Relaxed point defects in GaNZnO (Pmn21)

Each is one defect in a periodic cell, named by the atoms that it adds and removes. Nearby atoms may have rearranged, and its site needn't be the most stable one. Unless it was free, the lattice is the bulk crystal's, which may come from another functional.

Zn in place of one Ga atom (Ga15N16O16Zn17, charge -1), relaxed in r2SCAN:
64
Lattice="-6.3939 5.5647 5.2076 -6.3939 5.5647 -5.2076 -6.3939 -5.5647 5.2076" pbc="T T T"
Ga -7.98 5.159 -2.612
N -11.185 5.165 -0.692
N -7.997 5.153 -0.682
O -9.582 2.253 -0.588
O -6.393 2.254 -0.591
O -3.203 2.252 -0.588
O -9.579 7.808 -0.591
Ga -9.593 0.406 -0.015
Ga -6.392 0.42 -0.005
Ga -3.19 0.405 -0.014
Zn -11.199 3.297 -0.022
Zn -7.992 3.305 -0.012
Zn -4.793 3.305 -0.013
Ga -9.589 5.979 -0.007
Zn -11.187 8.881 -0.013
N -9.586 0.408 1.912
N -6.392 0.409 1.916
N -3.198 0.407 1.913
N -12.785 5.975 1.91
N -9.594 5.977 1.909
N -12.785 0.413 1.982
O -14.39 3.321 2.017
O -11.183 3.322 2.018
O -7.989 3.304 2.006
O -4.796 3.304 2.005
O -14.388 8.875 2.023
O -11.185 8.876 2.022
Ga -11.197 -0.405 2.595
Ga -7.993 -0.415 2.596
Ga -4.792 -0.415 2.596
Zn -12.786 2.257 2.58
Zn -9.591 2.26 2.59
Zn -6.392 2.263 2.597
Zn -3.195 2.26 2.591
Ga -7.993 5.148 2.607
Ga -14.385 5.152 2.598
Ga -11.187 5.153 2.599
Zn -12.786 7.831 2.586
Zn -9.587 7.826 2.594
N -11.18 -0.413 4.525
N -7.992 -0.401 4.515
N -17.518 5.121 4.491
N -8.052 5.121 4.493
N -14.369 5.162 4.516
N -11.202 5.162 4.517
O -6.392 -3.228 4.581
O -9.599 2.244 4.617
O -6.391 2.248 4.624
O -12.787 2.257 4.63
Zn -6.391 -5.171 5.205
Zn -7.979 -2.269 5.184
Ga -12.785 0.413 5.192
Ga -9.588 0.414 5.2
Ga -6.392 0.414 5.196
Zn -14.385 3.308 5.192
Zn -11.188 3.308 5.192
Zn -7.992 3.315 5.195
N -12.787 0.402 7.112
N -9.583 0.413 7.115
O -14.391 3.318 7.215
O -11.184 3.317 7.216
Ga -11.184 -0.416 7.813
Zn -12.787 2.249 7.817
Zn -9.593 2.26 7.802

Ga in place of one O atom (Ga17N16O15Zn16, charge +1), loosely relaxed in r2SCAN:
64
Lattice="-6.3939 5.5647 5.2076 -6.3939 5.5647 -5.2076 -6.3939 -5.5647 5.2076" pbc="T T T"
Ga -7.974 5.171 -2.601
N -11.189 5.18 -0.676
N -7.965 5.209 -0.673
O -9.46 2.179 -0.583
O -6.393 2.21 -0.593
O -3.32 2.193 -0.579
O -9.636 7.804 -0.59
Zn -11.08 3.284 -0.192
Ga -9.572 0.367 0.006
Ga -6.391 0.408 0.013
Ga -3.205 0.382 0.007
Zn -7.936 3.342 0.008
Zn -4.853 3.347 0.006
Ga -12.786 5.961 0.027
Ga -9.595 5.97 0.011
Zn -11.24 8.86 -0.002
O -14.567 3.313 1.789
O -10.996 3.316 1.78
N -12.786 0.381 1.857
N -9.58 0.377 1.916
N -6.393 0.389 1.916
N -3.203 0.38 1.917
N -12.785 5.941 1.946
N -9.597 5.963 1.928
Zn -12.778 2.323 2.027
O -7.962 3.306 2.016
O -4.824 3.306 2.015
O -14.36 8.894 2.018
O -11.213 8.893 2.022
O -8.052 -2.27 2.244
O -4.731 -2.27 2.231
Ga -14.392 5.059 2.541
Ga -11.178 5.057 2.541
Ga -11.205 -0.393 2.608
Ga -7.988 -0.379 2.645
Ga -4.797 -0.377 2.642
Zn -9.56 2.245 2.559
Zn -3.226 2.249 2.562
Zn -6.393 2.25 2.601
Ga -8.003 5.131 2.597
Zn -15.86 7.77 2.645
Zn -12.787 7.803 2.592
Zn -9.712 7.771 2.649
Ga -12.786 3.226 4.126
N -7.991 -0.382 4.534
N -11.22 -0.347 4.536
N -14.335 4.988 4.523
N -11.226 5.003 4.524
N -17.555 5.133 4.511
N -8.016 5.137 4.512
O -9.542 2.241 4.615
O -6.39 2.223 4.626
O -6.389 -3.328 4.68
Zn -8.087 -2.278 5.022
Ga -6.39 -5.208 5.152
Ga -9.587 0.406 5.219
Zn -7.932 3.298 5.201
Ga -12.794 0.543 5.27
Zn -10.857 3.289 5.541
Zn -14.69 3.259 5.55
N -9.58 0.396 7.135
N -12.785 0.398 7.188
Ga -11.175 -0.435 7.804
Zn -12.785 2.245 7.838

Ga in place of one O atom (Ga17N16O15Zn16, charge +3), loosely relaxed in r2SCAN:
64
Lattice="-6.3939 5.5647 5.2076 -6.3939 5.5647 -5.2076 -6.3939 -5.5647 5.2076" pbc="T T T"
Ga -7.975 5.11 -2.626
O -9.529 2.265 -0.662
N -11.166 5.206 -0.707
N -7.981 5.166 -0.708
O -6.396 2.19 -0.627
O -9.397 7.885 -0.565
O -3.239 2.2 -0.479
Ga -9.613 0.505 -0.086
Zn -11.104 3.345 -0.126
Zn -11.354 8.849 -0.132
Ga -3.202 0.326 0.01
Ga -6.385 0.368 -0.001
Zn -7.94 3.302 -0.037
Zn -4.85 3.282 -0.003
Ga -12.762 5.963 0.031
Ga -9.566 5.989 -0.003
N -12.765 0.304 1.857
N -9.546 0.306 1.859
N -6.366 0.395 1.907
N -3.175 0.357 1.916
O -11.098 3.293 1.919
N -12.768 5.942 1.942
N -9.589 5.933 1.904
O -11.071 8.853 1.924
Zn -12.649 2.197 1.992
O -7.983 3.275 1.973
O -4.79 3.307 2.016
O -14.34 8.854 1.979
O -14.293 3.23 2.337
O -8.026 -2.263 2.354
Zn -6.393 2.248 2.546
Zn -3.249 2.209 2.483
Ga -11.177 -0.448 2.592
Ga -4.78 -0.434 2.586
Zn -9.552 2.215 2.562
Ga -11.174 5.095 2.588
Ga -7.998 5.097 2.568
Ga -14.381 5.172 2.58
Zn -12.754 7.814 2.561
Ga -7.909 -0.334 2.711
Zn -9.655 7.662 2.762
Ga -13.833 2.968 4.291
N -11.192 -0.42 4.506
N -17.558 5.137 4.485
N -11.203 5.088 4.508
N -8.008 5.107 4.481
N -7.986 -0.393 4.6
O -9.661 2.213 4.586
O -6.443 2.205 4.583
N -14.384 4.985 4.568
O -6.362 -3.342 4.704
Zn -8.014 -2.299 4.924
Ga -6.409 -5.241 5.139
Ga -12.789 0.354 5.212
Ga -9.603 0.403 5.221
Zn -11.237 3.247 5.182
Zn -8.045 3.26 5.164
Zn -15.464 3.797 6.022
N -12.786 0.395 7.118
N -9.579 0.393 7.132
O -11.202 3.286 7.2
Zn -9.559 2.277 7.72
Ga -11.178 -0.425 7.776
Zn -12.765 2.231 7.799

Ga in place of one O atom (Ga17N16O15Zn16, charge +5), loosely relaxed in r2SCAN:
64
Lattice="-6.3939 5.5647 5.2076 -6.3939 5.5647 -5.2076 -6.3939 -5.5647 5.2076" pbc="T T T"
Ga -7.894 4.939 -2.739
Ga -8.54 7.151 -1.774
N -7.999 5.473 -0.788
O -6.458 2.234 -0.644
O -9.566 2.264 -0.613
N -11.169 5.172 -0.638
O -3.214 2.273 -0.447
Zn -4.968 3.366 -0.251
O -9.507 7.797 -0.337
Zn -11.117 3.318 -0.068
Ga -3.142 0.367 -0.03
Ga -9.587 0.456 0.004
Zn -8.01 3.2 0.039
Zn -11.219 8.869 0.006
Ga -6.378 0.426 0.053
Ga -12.775 5.964 0.055
Ga -9.683 5.9 0.235
Zn -3.429 2.487 1.59
N -12.772 0.361 1.896
N -9.556 0.432 1.916
O -5.001 3.427 1.858
N -6.348 0.443 1.957
N -3.106 0.502 2.001
Zn -12.621 2.259 2.046
O -11.104 3.332 1.999
O -7.99 3.368 1.986
N -12.791 5.865 1.963
O -14.387 8.761 1.987
O -4.727 -2.205 2.083
N -9.6 5.966 2.086
O -11.196 8.881 2.058
O -7.984 -2.228 2.239
O -14.414 3.096 2.336
Zn -12.768 7.731 2.545
Ga -11.137 -0.393 2.571
Zn -9.546 2.267 2.616
Zn -6.418 2.283 2.629
Zn -15.975 7.736 2.604
Zn -9.634 7.835 2.632
Ga -4.774 -0.354 2.67
Ga -7.957 -0.306 2.661
Ga -14.378 5.091 2.679
Ga -11.208 5.108 2.689
Ga -7.98 5.15 2.661
N -11.181 -0.325 4.488
N -17.539 5.131 4.526
N -7.98 -0.371 4.565
O -9.597 2.225 4.637
O -6.346 2.218 4.64
N -7.962 5.099 4.567
N -14.358 5.156 4.584
N -11.177 5.153 4.604
O -6.346 -3.348 4.694
Zn -7.91 -2.244 4.874
Ga -6.353 -5.222 5.167
Zn -7.943 3.216 5.159
Ga -12.744 0.19 5.33
Ga -9.57 0.405 5.253
Zn -10.89 3.421 5.362
Zn -14.636 3.569 5.565
N -9.562 0.323 7.154
N -12.791 0.462 7.163
Ga -11.178 -0.407 7.832
Zn -12.712 2.307 7.813

Ga in place of one O atom (Ga17N16O15Zn16, charge -1, atomic moments summing to 1.4 μB), relaxed in r2SCAN:
64
Lattice="-6.3939 5.5647 5.2076 -6.3939 5.5647 -5.2076 -6.3939 -5.5647 5.2076" pbc="T T T"
Ga -7.992 5.141 -2.605
Zn -9.538 7.834 -2.591
N -8.04 5.056 -0.685
N -11.221 5.213 -0.692
O -9.613 2.236 -0.607
O -6.417 2.214 -0.567
O -3.217 2.238 -0.606
O -9.703 7.805 -0.575
Zn -11.214 3.32 -0.189
Ga -9.647 0.445 0.013
Ga -6.417 0.359 -0.02
Ga -3.181 0.449 0.013
Zn -8.028 3.231 0.024
Zn -4.804 3.233 0.018
Ga -12.811 5.99 0.02
Ga -9.597 5.967 -0.003
Zn -11.266 8.867 0.014
N -12.811 0.341 1.818
O -14.496 3.35 1.802
O -11.119 3.351 1.8
N -9.639 0.408 1.928
N -6.418 0.393 1.898
N -3.196 0.414 1.927
N -9.606 5.949 1.91
N -12.809 5.95 1.938
O -8.031 3.257 2.035
O -4.798 3.257 2.03
O -14.388 8.859 2.024
O -11.236 8.853 2.022
O -8.099 -2.223 2.164
O -4.73 -2.219 2.156
Zn -12.809 2.293 2.247
Ga -11.238 -0.43 2.602
Ga -8.025 -0.364 2.621
Ga -4.81 -0.36 2.619
Zn -6.413 2.245 2.593
Zn -9.687 2.264 2.612
Ga -14.411 5.093 2.582
Ga -11.205 5.093 2.581
Ga -8.044 5.09 2.615
Zn -15.954 7.777 2.605
Zn -12.813 7.795 2.628
Zn -9.666 7.775 2.605
O -6.413 -3.345 4.523
N -11.187 -0.507 4.521
N -8.006 -0.353 4.518
Ga -12.804 2.445 4.488
N -17.585 5.13 4.521
N -8.034 5.129 4.522
N -14.461 5.207 4.51
N -11.157 5.214 4.509
O -9.521 2.237 4.631
O -6.416 2.246 4.615
Zn -8.007 -2.247 5.017
Ga -6.415 -5.178 5.116
Ga -9.63 0.399 5.207
Zn -7.961 3.3 5.225
Ga -12.812 0.262 5.278
Zn -14.676 3.424 5.375
Zn -10.932 3.434 5.37
N -9.619 0.384 7.12
N -12.809 0.276 7.203
Zn -12.806 2.239 7.577
Ga -11.181 -0.478 7.822

Ga in place of one O atom (Ga17N16O15Zn16, charge -3), loosely relaxed in r2SCAN:
64
Lattice="-6.3939 5.5647 5.2076 -6.3939 5.5647 -5.2076 -6.3939 -5.5647 5.2076" pbc="T T T"
Ga -7.964 5.122 -2.567
Zn -9.46 7.855 -2.525
N -8.074 4.962 -0.666
N -11.199 5.254 -0.681
O -9.632 2.239 -0.602
O -3.152 2.235 -0.599
O -6.392 2.227 -0.531
O -9.753 7.807 -0.547
Zn -11.198 3.359 -0.212
Ga -6.392 0.353 -0.007
Ga -9.646 0.462 0.031
Ga -3.138 0.46 0.038
Ga -12.783 6.018 0.043
Ga -9.558 5.981 0.017
Zn -8.038 3.18 0.07
Zn -4.746 3.18 0.068
Zn -11.251 8.892 0.052
N -12.781 0.276 1.84
O -14.503 3.399 1.796
O -11.071 3.399 1.801
N -9.628 0.442 1.944
N -6.394 0.42 1.912
N -9.571 5.964 1.929
N -3.149 0.437 1.954
N -12.785 5.967 1.961
O -14.365 8.84 2.042
O -11.206 8.839 2.044
O -8.017 3.262 2.073
O -4.766 3.261 2.072
O -8.091 -2.172 2.197
O -4.69 -2.171 2.202
Zn -12.787 2.3 2.152
Ga -11.201 -0.441 2.637
Ga -8.007 -0.339 2.629
Ga -4.78 -0.337 2.628
Zn -6.392 2.265 2.62
Ga -14.397 5.112 2.61
Ga -11.172 5.114 2.608
Ga -7.999 5.118 2.617
Zn -15.97 7.791 2.603
Zn -9.6 7.794 2.607
Zn -9.717 2.29 2.683
Zn -12.787 7.804 2.672
Ga -12.786 2.364 4.415
N -11.101 -0.605 4.536
N -7.97 -0.313 4.528
N -17.568 5.138 4.52
N -8.002 5.14 4.527
N -14.458 5.292 4.524
N -11.111 5.291 4.523
O -6.392 2.267 4.634
O -9.429 2.24 4.66
O -6.391 -3.325 4.843
Zn -7.979 -2.208 4.993
Ga -6.39 -5.179 5.142
Ga -12.782 0.228 5.176
Ga -9.615 0.412 5.215
Zn -7.933 3.326 5.256
Zn -14.575 3.412 5.273
Zn -11.005 3.416 5.273
Zn -12.782 2.311 6.927
N -9.6 0.399 7.127
N -12.785 0.287 7.168
Ga -11.173 -0.447 7.817

Ga in place of one O atom (Ga17N16O15Zn16, charge +2, atomic moments summing to 0.7 μB), loosely relaxed in r2SCAN:
64
Lattice="-6.3939 5.5647 5.2076 -6.3939 5.5647 -5.2076 -6.3939 -5.5647 5.2076" pbc="T T T"
Ga -7.986 5.153 -2.616
N -11.189 5.16 -0.669
N -7.98 5.195 -0.691
O -9.493 2.196 -0.572
O -6.392 2.224 -0.598
O -3.29 2.198 -0.568
O -9.655 7.792 -0.61
Zn -11.114 3.279 -0.144
Ga -9.583 0.384 -0.001
Ga -6.39 0.443 0.031
Ga -3.198 0.387 0
Zn -7.95 3.329 0
Zn -4.834 3.33 0.001
Ga -12.785 5.958 0.02
Ga -9.601 5.967 0.004
Zn -11.258 8.857 -0.015
N -12.784 0.362 1.866
N -9.575 0.377 1.907
N -6.392 0.396 1.925
N -3.207 0.378 1.908
O -14.482 3.302 1.878
O -11.086 3.302 1.875
N -12.786 5.946 1.94
N -9.59 5.968 1.921
O -7.97 3.314 2.006
O -4.815 3.312 2.006
O -14.371 8.881 2.011
O -11.198 8.879 2.011
Zn -12.784 2.273 2.085
O -8.041 -2.266 2.197
O -4.742 -2.267 2.194
Ga -14.398 5.099 2.536
Ga -11.173 5.099 2.535
Ga -11.19 -0.414 2.591
Ga -7.984 -0.383 2.648
Ga -4.799 -0.383 2.646
Zn -9.558 2.246 2.553
Zn -3.225 2.247 2.552
Zn -6.394 2.258 2.597
Ga -7.999 5.136 2.591
Zn -12.785 7.81 2.584
Zn -15.882 7.777 2.654
Zn -9.687 7.777 2.657
Ga -12.785 3.316 4.248
N -11.196 -0.369 4.516
N -7.989 -0.404 4.541
N -14.318 5.002 4.514
N -11.249 5.004 4.512
N -17.557 5.133 4.504
N -8.012 5.135 4.505
O -9.521 2.228 4.597
O -6.392 2.215 4.616
O -6.391 -3.336 4.663
Zn -8.06 -2.285 5.067
Ga -6.39 -5.205 5.153
Ga -12.785 0.401 5.246
Ga -9.577 0.404 5.213
Zn -7.918 3.294 5.194
Zn -14.815 3.324 5.535
Zn -10.751 3.331 5.534
N -12.785 0.411 7.15
N -9.587 0.403 7.129
Ga -11.177 -0.43 7.798
Zn -12.785 2.252 7.823

Ga in place of one O atom (Ga17N16O15Zn16, charge +4, atomic moments summing to 0.6 μB), loosely relaxed in r2SCAN:
64
Lattice="-6.3939 5.5647 5.2076 -6.3939 5.5647 -5.2076 -6.3939 -5.5647 5.2076" pbc="T T T"
Ga -7.908 4.93 -2.72
Ga -8.36 7.183 -1.717
N -8.028 5.325 -0.752
O -6.465 2.245 -0.637
O -9.558 2.251 -0.601
N -11.194 5.153 -0.64
O -3.233 2.272 -0.431
O -9.512 7.775 -0.371
Zn -4.997 3.395 -0.187
Zn -11.124 3.297 -0.056
Ga -9.575 0.43 0.006
Ga -6.388 0.442 0.046
Ga -3.148 0.361 -0.007
Zn -8.014 3.302 0.001
Zn -11.194 8.866 -0.006
Ga -12.788 5.966 0.051
Ga -9.698 5.895 0.205
Zn -3.418 2.46 1.652
N -12.773 0.35 1.905
N -9.559 0.427 1.919
O -4.992 3.414 1.887
N -6.348 0.439 1.955
N -3.086 0.502 2.031
O -11.101 3.334 2.007
O -7.989 3.366 1.988
N -12.79 5.88 1.962
O -14.387 8.756 1.972
O -11.191 8.879 2.05
O -4.731 -2.206 2.074
N -9.604 5.971 2.065
O -7.98 -2.234 2.208
Zn -12.602 2.247 2.179
O -14.413 3.147 2.227
Ga -11.133 -0.405 2.583
Ga -7.961 -0.331 2.645
Zn -9.531 2.265 2.607
Zn -6.432 2.279 2.631
Ga -7.98 5.157 2.643
Zn -15.979 7.742 2.609
Zn -12.763 7.743 2.555
Zn -9.627 7.84 2.631
Ga -4.767 -0.356 2.669
Ga -14.381 5.098 2.668
Ga -11.204 5.12 2.687
N -11.201 -0.314 4.498
N -17.547 5.135 4.523
N -7.99 -0.371 4.554
O -9.617 2.236 4.634
O -6.354 2.225 4.646
N -14.355 5.138 4.579
N -7.967 5.111 4.556
N -11.183 5.155 4.605
O -6.357 -3.344 4.696
Zn -7.929 -2.244 4.921
Zn -7.967 3.229 5.146
Ga -6.36 -5.21 5.175
Ga -9.58 0.412 5.243
Ga -12.764 0.372 5.273
Zn -11.016 3.372 5.32
Zn -14.442 3.452 5.481
N -9.57 0.331 7.148
N -12.794 0.468 7.151
Ga -11.19 -0.401 7.822
Zn -12.715 2.301 7.838

Ga in place of one O atom (Ga17N16O15Zn16, charge -2, atomic moments summing to 0.7 μB), loosely relaxed in r2SCAN:
64
Lattice="-6.3939 5.5647 5.2076 -6.3939 5.5647 -5.2076 -6.3939 -5.5647 5.2076" pbc="T T T"
Ga -7.975 5.134 -2.585
Zn -9.498 7.855 -2.557
N -8.069 5.003 -0.675
N -11.21 5.229 -0.679
O -9.591 2.216 -0.598
O -3.192 2.256 -0.592
O -9.775 7.797 -0.569
O -6.395 2.221 -0.537
Zn -11.175 3.335 -0.208
Ga -9.625 0.433 0.031
Ga -6.385 0.354 -0.003
Ga -3.15 0.464 0.031
Ga -12.793 6.002 0.039
Ga -9.587 5.978 0.011
Zn -8.026 3.201 0.059
Zn -4.774 3.232 0.052
Zn -11.266 8.889 0.056
N -12.785 0.292 1.849
O -14.497 3.387 1.818
O -11.06 3.394 1.805
N -9.617 0.43 1.946
N -6.392 0.414 1.913
N -3.161 0.439 1.945
N -9.576 5.974 1.923
N -12.786 5.963 1.959
O -14.357 8.853 2.044
Zn -12.777 2.303 2.136
O -8 3.281 2.06
O -4.781 3.279 2.054
O -11.202 8.856 2.057
O -8.075 -2.191 2.169
O -4.677 -2.178 2.194
Ga -11.205 -0.423 2.627
Ga -8 -0.351 2.629
Ga -4.779 -0.343 2.63
Zn -6.391 2.26 2.619
Ga -14.394 5.108 2.605
Ga -11.171 5.113 2.603
Ga -8.009 5.127 2.621
Zn -15.948 7.795 2.609
Zn -9.607 7.798 2.616
Zn -9.678 2.289 2.653
Zn -12.783 7.804 2.661
Ga -12.765 2.404 4.41
N -11.159 -0.51 4.543
N -7.986 -0.335 4.528
N -17.568 5.137 4.526
N -14.435 5.205 4.534
N -8 5.153 4.527
N -11.116 5.256 4.524
O -9.404 2.241 4.64
O -6.394 2.256 4.635
O -6.388 -3.318 4.847
Zn -7.986 -2.224 5.012
Ga -6.387 -5.169 5.148
Ga -12.835 0.21 5.238
Ga -9.608 0.428 5.219
Zn -14.637 3.345 5.296
Zn -7.917 3.335 5.253
Zn -10.942 3.39 5.286
Zn -12.757 2.323 6.967
N -9.596 0.401 7.134
N -12.785 0.306 7.177
Ga -11.168 -0.442 7.825

Ga in place of one N atom (Ga17N15O16Zn16, charge +2), loosely relaxed in r2SCAN:
64
Lattice="-6.3939 5.5647 5.2076 -6.3939 5.5647 -5.2076 -6.3939 -5.5647 5.2076" pbc="T T T"
Zn -9.566 7.779 -2.591
Ga -8.04 4.925 -2.433
N -11.182 5.164 -0.68
O -6.395 2.236 -0.575
N -8 5.114 -0.556
O -9.618 7.812 -0.588
O -9.63 2.232 -0.547
O -3.161 2.232 -0.547
Ga -9.622 0.405 0.023
Ga -6.394 0.409 0.016
Ga -3.168 0.406 0.024
Zn -8.005 3.219 0.031
Zn -4.786 3.219 0.03
Zn -11.222 3.306 -0.01
Ga -9.62 5.997 0.014
Zn -11.221 8.862 0.017
Ga -12.788 0.719 1.526
N -6.394 0.39 1.929
N -12.788 5.941 1.916
N -9.582 5.984 1.919
N -9.69 0.361 1.954
N -3.098 0.36 1.955
O -8.005 3.228 2.037
O -4.786 3.228 2.035
O -14.436 3.372 2.039
O -11.142 3.373 2.039
O -14.413 8.763 2.047
O -11.166 8.765 2.046
Ga -8.073 5.039 2.534
Ga -8.002 -0.418 2.622
Ga -4.787 -0.419 2.622
Zn -9.619 2.215 2.619
Zn -6.395 2.222 2.647
Ga -14.407 5.225 2.618
Ga -11.169 5.225 2.619
Zn -12.789 7.769 2.619
Zn -9.532 7.792 2.646
Ga -11.139 -0.639 2.774
Zn -12.789 2.791 2.841
O -6.396 -3.083 4.269
N -8 -0.401 4.527
N -17.58 5.132 4.49
N -7.997 5.133 4.493
N -14.399 5.182 4.534
N -11.178 5.182 4.535
O -9.567 2.247 4.621
O -6.395 2.243 4.649
N -11.184 -0.45 4.651
O -12.789 2.246 4.708
Zn -7.964 -2.259 5.197
Ga -9.562 0.431 5.22
Ga -6.394 0.406 5.205
Zn -14.485 3.337 5.182
Zn -11.094 3.337 5.183
Zn -7.963 3.297 5.226
Ga -12.79 0.386 5.273
N -9.6 0.42 7.125
O -14.463 3.356 7.162
O -11.116 3.355 7.163
N -12.788 0.391 7.262
Zn -12.79 2.422 7.481
Ga -11.109 -0.525 7.74
Zn -9.652 2.228 7.855
Ga -12.788 0.609 9.53

Ga in place of one N atom (Ga17N15O16Zn16, charge +4), loosely relaxed in r2SCAN:
64
Lattice="-6.3939 5.5647 5.2076 -6.3939 5.5647 -5.2076 -6.3939 -5.5647 5.2076" pbc="T T T"
Ga -8.095 5.099 -2.575
N -11.194 5.121 -0.687
N -7.978 5.141 -0.689
O -9.566 2.185 -0.604
O -6.395 2.205 -0.621
O -3.224 2.186 -0.602
O -9.638 7.776 -0.622
Zn -11.12 3.277 -0.14
Zn -7.972 3.259 -0.05
Ga -9.562 0.363 -0.045
Ga -6.395 0.414 -0.001
Ga -3.225 0.364 -0.045
Zn -4.817 3.259 -0.05
Ga -9.604 5.964 -0.047
Zn -11.242 8.812 -0.039
Ga -12.787 1.761 1.784
N -9.584 0.386 1.871
N -6.395 0.373 1.897
N -3.205 0.387 1.871
N -12.79 5.961 1.883
N -9.601 5.957 1.865
O -8.03 3.242 1.955
O -4.76 3.242 1.955
O -14.339 8.904 1.988
O -11.238 8.905 1.988
O -14.21 3.164 2.101
O -11.37 3.165 2.103
Zn -6.395 2.241 2.545
Ga -8.075 5.037 2.516
Ga -14.404 5.175 2.507
Ga -11.175 5.177 2.507
Ga -11.088 -0.466 2.634
Ga -7.979 -0.419 2.614
Ga -4.81 -0.418 2.614
Zn -9.611 2.23 2.578
Zn -3.179 2.231 2.578
Zn -15.911 7.791 2.6
Zn -12.788 7.802 2.583
Zn -9.666 7.79 2.601
Zn -12.79 3.542 3.658
N -11.205 -0.423 4.519
N -7.99 -0.443 4.521
N -14.329 5.035 4.46
N -11.247 5.036 4.46
N -17.518 5.078 4.455
N -8.058 5.077 4.454
O -9.546 2.213 4.584
O -6.395 2.208 4.562
O -6.395 -3.445 5.071
Zn -8.065 -2.286 5.074
O -12.789 2.268 5.095
Ga -12.789 0.359 5.244
Ga -9.58 0.401 5.16
Ga -6.395 0.399 5.17
Zn -7.942 3.247 5.169
Zn -14.642 3.28 5.379
Zn -10.935 3.281 5.378
N -9.583 0.394 7.072
N -12.787 0.317 7.244
O -14.449 3.289 7.334
O -11.129 3.29 7.333
Zn -12.789 2.275 7.362
Ga -11.107 -0.529 7.723
Ga -12.79 0.322 9.71

Ga in place of one N atom (Ga17N15O16Zn16, charge +6), loosely relaxed in r2SCAN:
64
Lattice="-6.3939 5.5647 5.2076 -6.3939 5.5647 -5.2076 -6.3939 -5.5647 5.2076" pbc="T T T"
Zn -9.457 7.794 -2.686
Ga -8.325 4.97 -2.363
N -11.187 5.253 -0.652
O -9.342 7.701 -0.654
O -9.637 2.231 -0.561
O -3.151 2.231 -0.561
N -7.976 5.064 -0.556
O -6.394 2.235 -0.511
Zn -10.837 8.707 -0.398
Ga -9.604 0.403 0.033
Ga -6.393 0.397 0.03
Ga -3.182 0.403 0.033
Zn -11.186 3.39 -0.011
Zn -8.005 3.181 0.085
Zn -4.782 3.182 0.084
Ga -12.787 6.028 0.063
Ga -9.584 5.959 0.069
Ga -12.788 9.678 0.631
N -9.61 0.391 1.934
N -6.394 0.424 1.941
N -3.176 0.391 1.934
O -14.158 9.036 1.879
O -11.418 9.037 1.879
O -14.351 3.348 1.996
O -11.225 3.347 1.996
N -12.787 5.996 1.962
N -9.592 5.979 1.974
O -8.037 3.25 2.125
O -4.751 3.25 2.124
Zn -9.725 2.229 2.521
Ga -4.828 -0.355 2.65
Zn -6.394 2.246 2.597
Ga -8.058 5.064 2.552
Ga -14.375 5.183 2.638
Ga -11.199 5.183 2.638
Ga -7.959 -0.355 2.65
Zn -9.491 7.778 2.664
Ga -10.855 -0.594 2.844
Zn -12.788 2.679 2.849
Zn -12.788 7.75 2.754
O -6.394 -3.125 4.51
N -14.407 5.164 4.549
N -11.167 5.163 4.549
N -7.993 -0.312 4.556
O -9.84 2.136 4.553
N -17.679 5.085 4.628
N -7.895 5.085 4.628
N -11.206 -0.5 4.651
O -12.788 2.197 4.709
O -6.394 2.433 4.731
Zn -8.344 3.142 4.806
Zn -7.995 -2.175 5.197
Ga -12.788 0.388 5.286
Ga -9.597 0.393 5.277
Zn -14.348 3.353 5.252
Zn -11.226 3.353 5.251
N -9.588 0.414 7.182
O -14.467 3.381 7.244
O -11.109 3.381 7.244
N -12.788 0.433 7.317
Zn -12.787 2.485 7.61
Ga -11.123 -0.5 7.759
Zn -9.689 2.214 7.871
Ga -12.787 0.67 9.507

Ga in place of one N atom (Ga17N15O16Zn16, charge -2), loosely relaxed in r2SCAN:
64
Lattice="-6.3939 5.5647 5.2076 -6.3939 5.5647 -5.2076 -6.3939 -5.5647 5.2076" pbc="T T T"
Ga -8.124 5.068 -2.567
Zn -9.495 7.772 -2.644
N -11.22 5.134 -0.658
O -6.395 2.241 -0.584
N -8.064 5.073 -0.616
O -9.603 7.797 -0.613
O -9.651 2.221 -0.541
O -3.14 2.221 -0.542
Ga -9.632 0.379 0.022
Ga -6.394 0.414 0.018
Ga -3.161 0.38 0.021
Zn -11.292 3.247 0.032
Zn -8.024 3.231 0.016
Zn -4.766 3.23 0.017
Ga -12.788 5.988 0.029
Ga -9.622 5.974 -0.002
Zn -11.191 8.883 0.004
N -9.466 0.356 1.925
N -6.394 0.407 1.928
N -3.321 0.357 1.925
Ga -12.787 0.737 1.921
N -12.79 6.044 1.942
N -9.568 6.027 1.899
O -8.015 3.225 2.014
O -4.775 3.226 2.015
O -14.48 3.495 2.029
O -11.097 3.495 2.028
O -14.484 8.776 2.02
O -11.092 8.774 2.02
Ga -8.018 5.077 2.491
Ga -11.058 -0.497 2.642
Ga -7.933 -0.442 2.637
Ga -4.854 -0.442 2.635
Zn -9.69 2.206 2.563
Zn -6.395 2.251 2.616
Ga -14.418 5.28 2.615
Ga -11.16 5.28 2.613
Zn -12.788 7.921 2.59
Zn -9.498 7.814 2.663
Zn -12.788 2.696 2.857
O -6.397 -3.247 4.305
N -17.544 5.1 4.393
N -8.038 5.099 4.391
N -14.386 5.186 4.523
N -11.192 5.185 4.52
N -11.118 -0.493 4.594
N -7.963 -0.429 4.551
O -9.58 2.232 4.595
O -6.395 2.252 4.639
Ga -6.399 -5.119 4.917
O -12.788 2.315 4.897
Ga -12.788 0.366 5.079
Zn -7.894 -2.316 5.24
Ga -9.561 0.409 5.208
Zn -14.468 3.333 5.202
Zn -11.109 3.333 5.201
Zn -7.992 3.318 5.212
N -12.789 0.296 7.038
N -9.615 0.464 7.108
O -14.394 3.328 7.201
O -11.182 3.327 7.201
Zn -12.788 2.203 7.532
Ga -11.166 -0.486 7.7
Zn -9.684 2.25 7.872
